Relaxed structures: amorphous B0.5Hf0.5O1.27N0.32 on GaN

The learned potential PET-MAD made the insulator by melting and quenching. DFT then relaxed each cell, the stacks only partly.

A periodic stack with two interfaces, and hydrogen caps where the channel is cut (B23Ga120H18Hf23N137O64), relaxed in r2SCAN:
385
Lattice="9.5674 5.5237 0 -9.5674 5.5237 0 0 0 46.4409" pbc="T T T"
Ga -0.015 0.01 0.028
Ga -1.586 2.758 0.031
Ga -3.22 5.537 0.036
Ga 6.351 5.527 0.02
Ga 1.602 2.786 0.088
Ga 4.798 2.78 0.062
Ga 3.158 5.509 0.142
N -3.192 1.844 0.644
N -1.615 4.622 0.619
N 7.977 4.607 0.65
N -6.369 7.358 0.611
N -0.019 7.382 0.578
N 3.179 7.365 0.637
N 1.584 10.119 0.615
N 0.034 1.834 0.675
N -4.785 4.58 0.651
N 1.54 4.62 0.705
N 4.747 4.608 0.704
N -3.17 7.379 0.65
Ga -3.192 1.842 2.588
Ga 0.004 1.837 2.613
Ga -4.782 4.598 2.593
Ga -1.593 4.609 2.579
Ga 1.58 4.608 2.627
Ga 4.782 4.605 2.628
Ga -6.376 7.362 2.591
Ga -3.178 7.368 2.595
Ga -0.004 7.368 2.554
Ga 3.188 7.373 2.593
Ga -1.592 10.123 2.589
Ga 1.591 10.124 2.575
N 0 0 3.237
N -4.784 2.762 3.237
N -1.595 2.762 3.237
N 1.595 2.762 3.237
N 4.784 2.762 3.237
N -6.378 5.524 3.237
N -3.189 5.524 3.237
N 0 5.524 3.237
N 3.189 5.524 3.237
N 6.378 5.524 3.237
N -1.595 8.286 3.237
N 1.595 8.286 3.237
Ga 0 0 5.194
Ga -4.784 2.762 5.194
Ga -1.595 2.762 5.194
Ga 1.595 2.762 5.194
Ga 4.784 2.762 5.194
Ga -6.378 5.524 5.194
Ga -3.189 5.524 5.194
Ga 0 5.524 5.194
Ga 3.189 5.524 5.194
Ga 6.378 5.524 5.194
Ga -1.595 8.286 5.194
Ga 1.595 8.286 5.194
N -3.189 1.841 5.835
N 0 1.841 5.835
N 3.189 1.841 5.835
N -7.973 4.603 5.835
N -4.784 4.603 5.835
N -1.595 4.603 5.835
N 1.595 4.603 5.835
N 4.784 4.603 5.835
N 7.973 4.603 5.835
N -3.189 7.365 5.835
N 0 7.365 5.835
N 3.189 7.365 5.835
Ga -3.189 1.841 7.792
Ga 0 1.841 7.792
Ga 3.189 1.841 7.792
Ga -7.973 4.603 7.792
Ga -4.784 4.603 7.792
Ga -1.595 4.603 7.792
Ga 1.595 4.603 7.792
Ga 4.784 4.603 7.792
Ga 7.973 4.603 7.792
Ga -3.189 7.365 7.792
Ga 0 7.365 7.792
Ga 3.189 7.365 7.792
N 0 0 8.432
N -4.784 2.762 8.432
N -1.595 2.762 8.432
N 1.595 2.762 8.432
N 4.784 2.762 8.432
N -6.378 5.524 8.432
N -3.189 5.524 8.432
N 0 5.524 8.432
N 3.189 5.524 8.432
N 6.378 5.524 8.432
N -1.595 8.286 8.432
N 1.595 8.286 8.432
Ga 0 0 10.389
Ga -4.784 2.762 10.389
Ga -1.595 2.762 10.389
Ga 1.595 2.762 10.389
Ga 4.784 2.762 10.389
Ga -6.378 5.524 10.389
Ga -3.189 5.524 10.389
Ga 0 5.524 10.389
Ga 3.189 5.524 10.389
Ga 6.378 5.524 10.389
Ga -1.595 8.286 10.389
Ga 1.595 8.286 10.389
N -3.189 1.841 11.029
N 0 1.841 11.029
N 3.189 1.841 11.029
N -7.973 4.603 11.029
N -4.784 4.603 11.029
N -1.595 4.603 11.029
N 1.595 4.603 11.029
N 4.784 4.603 11.029
N 7.973 4.603 11.029
N -3.189 7.365 11.029
N 0 7.365 11.029
N 3.189 7.365 11.029
H -3.189 1.841 12.049
H 0 1.841 12.049
H 3.189 1.841 12.049
H -7.973 4.603 12.049
H -1.595 4.603 12.049
H 4.784 4.603 12.049
H -3.189 7.365 12.049
H 0 7.365 12.049
H 3.189 7.365 12.049
H -3.189 1.841 16.009
H 0 1.841 16.009
H 3.189 1.841 16.009
H -7.973 4.603 16.009
H -1.595 4.603 16.009
H 4.784 4.603 16.009
H -3.189 7.365 16.009
H 0 7.365 16.009
H 3.189 7.365 16.009
N -3.189 1.841 17.029
N 0 1.841 17.029
N 3.189 1.841 17.029
N -7.973 4.603 17.029
N -4.784 4.603 17.029
N -1.595 4.603 17.029
N 1.595 4.603 17.029
N 4.784 4.603 17.029
N 7.973 4.603 17.029
N -3.189 7.365 17.029
N 0 7.365 17.029
N 3.189 7.365 17.029
Ga 0 0 17.669
Ga -4.784 2.762 17.669
Ga -1.595 2.762 17.669
Ga 1.595 2.762 17.669
Ga 4.784 2.762 17.669
Ga -6.378 5.524 17.669
Ga -3.189 5.524 17.669
Ga 0 5.524 17.669
Ga 3.189 5.524 17.669
Ga 6.378 5.524 17.669
Ga -1.595 8.286 17.669
Ga 1.595 8.286 17.669
N 0 0 19.626
N -4.784 2.762 19.626
N -1.595 2.762 19.626
N 1.595 2.762 19.626
N 4.784 2.762 19.626
N -6.378 5.524 19.626
N -3.189 5.524 19.626
N 0 5.524 19.626
N 3.189 5.524 19.626
N 6.378 5.524 19.626
N -1.595 8.286 19.626
N 1.595 8.286 19.626
Ga -3.189 1.841 20.266
Ga 0 1.841 20.266
Ga 3.189 1.841 20.266
Ga -7.973 4.603 20.266
Ga -4.784 4.603 20.266
Ga -1.595 4.603 20.266
Ga 1.595 4.603 20.266
Ga 4.784 4.603 20.266
Ga 7.973 4.603 20.266
Ga -3.189 7.365 20.266
Ga 0 7.365 20.266
Ga 3.189 7.365 20.266
N -3.189 1.841 22.223
N 0 1.841 22.223
N 3.189 1.841 22.223
N -7.973 4.603 22.223
N -4.784 4.603 22.223
N -1.595 4.603 22.223
N 1.595 4.603 22.223
N 4.784 4.603 22.223
N 7.973 4.603 22.223
N -3.189 7.365 22.223
N 0 7.365 22.223
N 3.189 7.365 22.223
Ga 0 0 22.863
Ga -4.784 2.762 22.863
Ga -1.595 2.762 22.863
Ga 1.595 2.762 22.863
Ga 4.784 2.762 22.863
Ga -6.378 5.524 22.863
Ga -3.189 5.524 22.863
Ga 0 5.524 22.863
Ga 3.189 5.524 22.863
Ga 6.378 5.524 22.863
Ga -1.595 8.286 22.863
Ga 1.595 8.286 22.863
N 0 0 24.82
N -4.784 2.762 24.82
N -1.595 2.762 24.82
N 1.595 2.762 24.82
N 4.784 2.762 24.82
N -6.378 5.524 24.82
N -3.189 5.524 24.82
N 0 5.524 24.82
N 3.189 5.524 24.82
N 6.378 5.524 24.82
N -1.595 8.286 24.82
N 1.595 8.286 24.82
Ga -1.599 4.615 25.444
Ga 1.595 4.607 25.444
Ga -3.187 1.845 25.457
Ga 0.003 1.834 25.453
Ga 3.187 1.846 25.497
Ga -4.775 4.608 25.474
Ga 4.779 4.599 25.467
Ga -3.183 7.354 25.47
Ga -0.002 7.373 25.466
Ga 3.187 7.366 25.478
Ga -1.592 10.12 25.459
Ga 1.598 10.121 25.482
N -3.163 1.845 27.437
N 0.01 1.814 27.392
N -7.954 4.593 27.432
N -4.767 4.605 27.417
N -1.591 4.619 27.359
N 1.604 4.622 27.354
N 4.791 4.587 27.43
N -3.186 7.326 27.399
N -0.013 7.399 27.406
N 3.209 7.362 27.426
N -1.602 10.114 27.394
N 3.186 1.862 27.514
Ga -4.77 2.761 28.035
Ga -1.552 2.784 27.959
Ga 6.39 5.511 27.983
Ga 0.01 5.563 27.983
Ga 1.563 2.804 28.057
Ga -6.367 5.51 28.061
Ga -3.167 5.498 28.137
Ga 3.189 5.508 28.063
Ga -4.732 8.275 28.058
Ga -1.623 8.281 28.087
Ga 1.59 8.262 28.111
Ga -0.001 11.03 28.054
O 1.042 3.117 29.802
O -1.338 3.191 29.821
O -0.112 10.795 29.849
O -4.649 2.837 29.911
B -0.071 3.862 29.926
O -6.192 5.38 29.927
N -0.033 5.363 29.901
O 3.051 5.456 29.873
O 6.286 5.455 29.857
O -4.395 8.088 29.925
N 1.551 8.132 30.013
N -1.802 8.204 29.998
N -3.12 5.397 30.062
B -3.139 8.147 30.589
B 6.601 6.206 30.826
Hf 3.14 9.062 30.967
Hf -3.1 3.544 31.108
Hf 1.734 6.147 31.054
Hf -1.554 6.289 31.074
Hf -0.091 9.341 31.081
Hf -4.898 6.336 31.266
N 6.896 7.037 31.812
N -3.247 7.576 31.95
O -4.686 4.406 32.049
O -0.005 7.332 32.196
O 3.104 7.389 32.219
O 1.663 9.856 32.156
O -1.477 4.553 32.251
O 0.95 4.821 32.382
O -1.558 9.8 32.4
O -6.24 6.691 32.626
B -0.2 4.36 32.946
Hf 7.914 6.023 33.392
B -0.032 7.413 33.632
O 0.243 0.649 33.716
Hf -7.421 5.66 33.765
Hf -3.002 8.44 33.872
O -0.228 3.77 34.134
O -1.187 7.683 34.23
Hf 3.005 7.734 34.181
O 1.148 7.211 34.283
O 4.513 3.234 34.549
O -6.488 4.07 34.554
O 6.807 4.82 34.611
O -2.355 1.891 34.788
O 4.392 6.442 34.867
O -3.494 6.904 35.229
Hf 3.509 4.76 35.596
O -7.026 6.673 35.61
Hf -1.234 3.219 35.785
O -2.304 4.884 35.934
B 1.721 2.161 36.142
B -3.283 5.787 36.107
Hf 6.245 6.184 36.189
O 0.412 2.184 36.321
Hf -5.137 7.616 36.377
O 2.533 3.215 36.523
O 2.439 5.956 36.763
N 5.003 4.329 36.879
N -4.306 5.845 37.112
N 7.863 5.433 37.3
O 0.392 6.828 37.365
N -2.191 2.297 37.474
B -1.529 9.635 37.533
B 1.667 6.483 37.736
N -1.47 8.364 37.688
N 5.124 7.104 37.774
B -3.52 2.693 37.926
B -0.664 7.294 38.1
B -1.732 1.058 38.185
B 4.613 4.102 38.233
B -4.495 5.077 38.301
O -3.834 3.885 38.493
O 4.371 2.784 38.573
B 4.903 6.515 39.017
N 2.155 6.747 39.112
O 4.414 5.136 39.159
O -5.297 5.56 39.321
O -0.923 6.676 39.32
O -1.657 0.992 39.517
B 1.564 7.814 39.724
O 5.238 7.045 40.229
O -3.074 7.205 40.194
B -1.737 7.362 40.166
N 0.993 8.838 40.275
O -1.12 3.51 40.431
Hf -4.947 7.129 40.41
O 1.194 4.21 40.452
Hf 2.771 5.355 40.661
Hf -2.528 2.162 40.944
B -0.012 3.956 40.992
O -1.266 8.211 41.145
O 3.975 3.479 41.23
B -0.022 8.844 41.214
O 1.959 6.571 41.976
B 4.774 4.255 42.065
O -3.399 3.441 42.21
O 4.242 5.506 42.301
O -4.532 6.277 42.28
O -1.504 1.087 42.381
O 0.027 9.57 42.401
O -0.022 4.012 42.477
O 3.235 9.132 42.521
O 1.528 1.01 42.605
N 6.013 3.765 42.678
O -1.43 5.938 42.801
Hf -4.601 4.401 43.334
Hf 7.845 4.799 43.34
B -0.457 5.161 43.293
Hf -2.924 7.152 43.305
Hf 0.052 2.09 43.424
Hf -7.813 4.743 43.353
Hf 3.087 7.208 43.43
B 5.656 4.047 44.132
B 1.565 4.617 44.549
N 0.297 5.3 44.492
O 1.75 8.289 44.532
O -1.681 8.371 44.478
O -0.03 0.039 44.556
O 1.621 3.215 44.631
O -6.336 5.301 44.616
O -3.427 5.66 44.625
O 4.67 8.211 44.564
O -1.273 2.616 44.721
N 6.276 5.199 44.651
O 2.733 5.402 44.7
O -4.503 8.444 44.675
Ga -6.364 5.498 46.43
Ga -0.05 5.548 46.362
Ga -1.606 8.319 46.365
Ga 1.59 8.278 46.381
Ga 4.786 8.265 46.416

A periodic stack with two interfaces, and hydrogen caps where the channel is cut (B23Ga120H18Hf23N137O64), relaxed in r2SCAN:
385
Lattice="9.5674 5.5237 0 -9.5674 5.5237 0 0 0 45.0807" pbc="T T T"
Ga 1.586 8.266 0.039
Ga -1.63 8.352 0.022
Ga -0.023 5.475 0.084
Ga -3.267 5.587 0.095
Ga 3.262 5.564 0.078
Ga -4.814 2.858 0.198
N -0.017 1.885 0.502
N 3.119 1.89 0.553
N -8.004 4.626 0.611
N 7.966 4.676 0.606
N -3.228 7.443 0.65
N -0.046 7.354 0.594
N 1.645 4.64 0.655
N 4.852 4.631 0.686
N -4.854 4.697 0.744
N -1.682 4.655 0.702
N 3.187 7.4 0.691
N 6.34 7.377 0.662
Ga 0.005 1.847 2.53
Ga 3.179 1.852 2.541
Ga -7.975 4.613 2.57
Ga -4.795 4.624 2.65
Ga -1.612 4.605 2.622
Ga 1.609 4.597 2.595
Ga 4.805 4.603 2.595
Ga 7.968 4.622 2.568
Ga -3.199 7.382 2.587
Ga -0.01 7.363 2.584
Ga 3.187 7.364 2.626
Ga 6.377 7.352 2.596
N 0 0 3.237
N -4.784 2.762 3.237
N -1.595 2.762 3.237
N 1.595 2.762 3.237
N 4.784 2.762 3.237
N -6.378 5.524 3.237
N -3.189 5.524 3.237
N 0 5.524 3.237
N 3.189 5.524 3.237
N 6.378 5.524 3.237
N -1.595 8.286 3.237
N 1.595 8.286 3.237
Ga 0 0 5.194
Ga -4.784 2.762 5.194
Ga -1.595 2.762 5.194
Ga 1.595 2.762 5.194
Ga 4.784 2.762 5.194
Ga -6.378 5.524 5.194
Ga -3.189 5.524 5.194
Ga 0 5.524 5.194
Ga 3.189 5.524 5.194
Ga 6.378 5.524 5.194
Ga -1.595 8.286 5.194
Ga 1.595 8.286 5.194
N -3.189 1.841 5.835
N 0 1.841 5.835
N 3.189 1.841 5.835
N -7.973 4.603 5.835
N -4.784 4.603 5.835
N -1.595 4.603 5.835
N 1.595 4.603 5.835
N 4.784 4.603 5.835
N 7.973 4.603 5.835
N -3.189 7.365 5.835
N 0 7.365 5.835
N 3.189 7.365 5.835
Ga -3.189 1.841 7.792
Ga 0 1.841 7.792
Ga 3.189 1.841 7.792
Ga -7.973 4.603 7.792
Ga -4.784 4.603 7.792
Ga -1.595 4.603 7.792
Ga 1.595 4.603 7.792
Ga 4.784 4.603 7.792
Ga 7.973 4.603 7.792
Ga -3.189 7.365 7.792
Ga 0 7.365 7.792
Ga 3.189 7.365 7.792
N 0 0 8.432
N -4.784 2.762 8.432
N -1.595 2.762 8.432
N 1.595 2.762 8.432
N 4.784 2.762 8.432
N -6.378 5.524 8.432
N -3.189 5.524 8.432
N 0 5.524 8.432
N 3.189 5.524 8.432
N 6.378 5.524 8.432
N -1.595 8.286 8.432
N 1.595 8.286 8.432
Ga 0 0 10.389
Ga -4.784 2.762 10.389
Ga -1.595 2.762 10.389
Ga 1.595 2.762 10.389
Ga 4.784 2.762 10.389
Ga -6.378 5.524 10.389
Ga -3.189 5.524 10.389
Ga 0 5.524 10.389
Ga 3.189 5.524 10.389
Ga 6.378 5.524 10.389
Ga -1.595 8.286 10.389
Ga 1.595 8.286 10.389
N -3.189 1.841 11.029
N 0 1.841 11.029
N 3.189 1.841 11.029
N -7.973 4.603 11.029
N -4.784 4.603 11.029
N -1.595 4.603 11.029
N 1.595 4.603 11.029
N 4.784 4.603 11.029
N 7.973 4.603 11.029
N -3.189 7.365 11.029
N 0 7.365 11.029
N 3.189 7.365 11.029
H -3.189 1.841 12.049
H 0 1.841 12.049
H 3.189 1.841 12.049
H -7.973 4.603 12.049
H -1.595 4.603 12.049
H 4.784 4.603 12.049
H -3.189 7.365 12.049
H 0 7.365 12.049
H 3.189 7.365 12.049
H -3.189 1.841 16.009
H 0 1.841 16.009
H 3.189 1.841 16.009
H -7.973 4.603 16.009
H -1.595 4.603 16.009
H 4.784 4.603 16.009
H -3.189 7.365 16.009
H 0 7.365 16.009
H 3.189 7.365 16.009
N -3.189 1.841 17.029
N 0 1.841 17.029
N 3.189 1.841 17.029
N -7.973 4.603 17.029
N -4.784 4.603 17.029
N -1.595 4.603 17.029
N 1.595 4.603 17.029
N 4.784 4.603 17.029
N 7.973 4.603 17.029
N -3.189 7.365 17.029
N 0 7.365 17.029
N 3.189 7.365 17.029
Ga 0 0 17.669
Ga -4.784 2.762 17.669
Ga -1.595 2.762 17.669
Ga 1.595 2.762 17.669
Ga 4.784 2.762 17.669
Ga -6.378 5.524 17.669
Ga -3.189 5.524 17.669
Ga 0 5.524 17.669
Ga 3.189 5.524 17.669
Ga 6.378 5.524 17.669
Ga -1.595 8.286 17.669
Ga 1.595 8.286 17.669
N 0 0 19.626
N -4.784 2.762 19.626
N -1.595 2.762 19.626
N 1.595 2.762 19.626
N 4.784 2.762 19.626
N -6.378 5.524 19.626
N -3.189 5.524 19.626
N 0 5.524 19.626
N 3.189 5.524 19.626
N 6.378 5.524 19.626
N -1.595 8.286 19.626
N 1.595 8.286 19.626
Ga -3.189 1.841 20.266
Ga 0 1.841 20.266
Ga 3.189 1.841 20.266
Ga -7.973 4.603 20.266
Ga -4.784 4.603 20.266
Ga -1.595 4.603 20.266
Ga 1.595 4.603 20.266
Ga 4.784 4.603 20.266
Ga 7.973 4.603 20.266
Ga -3.189 7.365 20.266
Ga 0 7.365 20.266
Ga 3.189 7.365 20.266
N -3.189 1.841 22.223
N 0 1.841 22.223
N 3.189 1.841 22.223
N -7.973 4.603 22.223
N -4.784 4.603 22.223
N -1.595 4.603 22.223
N 1.595 4.603 22.223
N 4.784 4.603 22.223
N 7.973 4.603 22.223
N -3.189 7.365 22.223
N 0 7.365 22.223
N 3.189 7.365 22.223
Ga 0 0 22.863
Ga -4.784 2.762 22.863
Ga -1.595 2.762 22.863
Ga 1.595 2.762 22.863
Ga 4.784 2.762 22.863
Ga -6.378 5.524 22.863
Ga -3.189 5.524 22.863
Ga 0 5.524 22.863
Ga 3.189 5.524 22.863
Ga 6.378 5.524 22.863
Ga -1.595 8.286 22.863
Ga 1.595 8.286 22.863
N 0 0 24.82
N -4.784 2.762 24.82
N -1.595 2.762 24.82
N 1.595 2.762 24.82
N 4.784 2.762 24.82
N -6.378 5.524 24.82
N -3.189 5.524 24.82
N 0 5.524 24.82
N 3.189 5.524 24.82
N 6.378 5.524 24.82
N -1.595 8.286 24.82
N 1.595 8.286 24.82
Ga 4.791 4.604 25.433
Ga -6.375 7.362 25.439
Ga -3.171 7.365 25.424
Ga 1.587 10.12 25.439
Ga -3.183 1.839 25.488
Ga -0.004 1.834 25.47
Ga -4.776 4.592 25.456
Ga -1.589 4.59 25.501
Ga 1.576 4.616 25.465
Ga 0.012 7.35 25.511
Ga 3.192 7.367 25.491
Ga -1.59 10.12 25.475
N -3.122 7.351 27.336
N 0.041 1.81 27.444
N -4.768 4.566 27.396
N 1.548 4.602 27.419
N 4.81 4.561 27.371
N 6.417 7.312 27.438
N -6.348 7.353 27.42
N -1.562 10.098 27.431
N 1.598 10.111 27.353
N -1.606 4.524 27.471
N 0.052 7.294 27.466
N 3.22 7.312 27.457
Ga -6.375 5.481 27.929
Ga -4.704 8.246 27.93
Ga 1.62 2.771 27.952
Ga -3.175 5.516 27.995
Ga 3.192 5.452 27.97
Ga 6.398 5.462 28.036
Ga -1.543 8.234 28.081
Ga 4.819 8.245 28.129
Ga 1.625 8.272 28.127
Ga 0.035 11.001 28.056
Ga -1.563 2.682 28.152
Ga -0.059 5.477 28.244
O 3.251 4.745 29.726
O -6.396 5.253 29.798
O -3.293 5.928 29.781
O -4.493 8.053 29.81
O 1.671 2.894 29.905
O 6.228 5.351 29.899
O -1.313 8.259 29.873
N 1.794 8.637 29.948
O -1.349 2.155 29.996
N -4.451 2.712 29.958
O -0.368 5.138 30.017
O -9.413 5.481 29.956
B -4.147 6.788 30.347
B -6.753 3.936 30.368
B 2.489 3.878 30.462
B -4.5 3.657 31.034
Hf 6.503 7.119 30.999
Hf -0.054 9.184 30.987
Hf 0.508 1.611 31.105
Hf 4.974 4.218 31.176
B -5.989 5.631 31.298
O -4.846 6.426 31.473
O -3.272 3.884 31.61
N -5.852 4.087 31.595
Hf -1.292 4.818 31.747
O 2.87 3.842 31.769
O -7.199 6.217 31.81
O 4.966 6.009 32.049
O -0.136 3.156 32.207
O 8.148 4.718 32.25
O -1.626 6.604 32.505
N 1.003 8.525 32.623
O -3.831 8.675 32.561
O -2.524 1.667 32.957
O 0.676 5.451 33.022
O 0.575 1.023 33.078
B -7.537 6.438 33.277
B -1.825 9.838 33.475
Hf 2.72 9.015 33.575
O 2.666 2.117 33.78
O -1.908 4.091 33.776
Hf 2.046 4.179 33.772
Hf 0.108 7.198 33.846
Hf -3.104 7.264 33.844
Hf 5.4 6.385 33.986
O -1.448 8.641 34.05
Hf -0.793 2.315 34.104
O -7.073 5.371 34.163
O 3.378 5.535 34.291
O 6.898 5.005 34.374
O -4.302 5.683 34.448
N 4.541 8.22 34.527
Hf -3.364 3.997 35.014
O 1.781 7.696 34.968
N 0.554 3.499 35.152
O -1.531 6.412 35.218
O -0.095 0.741 35.509
Hf -5.83 6.975 35.469
N -4.117 8.06 35.469
O -2.27 2.281 35.698
B 8.923 5.317 36.112
O 5.084 5.879 36.089
Hf 3.377 7.045 36.089
B 1.335 3.107 36.272
N 2.775 3.085 36.332
Hf 6.149 4.191 36.288
B -1.506 5.838 36.456
O -2.235 4.671 36.721
N -1.331 9.938 36.807
O -6.056 6.181 37.386
O -0.763 6.453 37.427
O 0.731 2.637 37.489
Hf -1.322 2.66 37.459
N 3.519 8.681 37.454
O 2.139 6.703 37.683
B 2.398 7.994 38.031
B 7.682 4.975 38.071
Hf 2.759 2.43 38.349
N 6.475 4.231 38.404
N 8.066 6.313 38.403
B -0.149 6.158 38.609
Hf -6.145 4.699 38.877
O 0.06 4.831 38.939
O 1.611 8.827 38.87
N -2.355 2.82 39.262
O 4.496 3.04 39.274
B 5.803 3.577 39.458
O 0.078 7.144 39.519
B -2.041 1.42 39.586
O -4.267 4.403 39.612
B 0.557 8.4 39.731
O -6.984 6.509 39.784
O 1.748 3.444 39.939
B -3.067 3.811 39.946
B 0.611 4.205 40.07
O -3.074 8.877 40.7
N 7.419 6.181 40.809
N 0.173 9.26 40.782
O -6.392 4.069 40.915
O -2.65 4.361 41.191
O -4.799 6.67 41.208
N -0.089 4.305 41.311
Hf 3.189 2.527 41.363
O 3.737 4.406 41.369
B -1.384 5.059 41.426
O -1.558 6.339 41.676
Hf -1.417 10.022 41.755
Hf -4.804 4.828 41.923
B 6.548 6.426 41.882
O 5.65 7.46 41.867
Hf -3.205 7.486 42.238
Hf 1.631 9.706 42.227
B 0.482 3.893 42.576
B 4.075 4.432 42.701
O 1.543 2.976 42.827
B -3.482 2.667 42.94
O 6.645 5.581 43.019
N 4.585 3.098 43.126
O 0.047 10.75 43.103
O -6.467 5.431 43.151
O -2.208 2.679 43.334
O 1.697 8.171 43.317
O -1.871 8.593 43.264
O 3.691 5.52 43.412
O -3.641 5.871 43.389
O -4.524 3.393 43.484
O -0.114 4.408 43.672
Ga 1.555 2.862 44.911
Ga -0.016 0.014 44.981
Ga 4.731 2.836 45.005
Ga -6.409 5.564 45.047
Ga 6.367 5.571 44.973
Ga -1.645 2.849 45.068
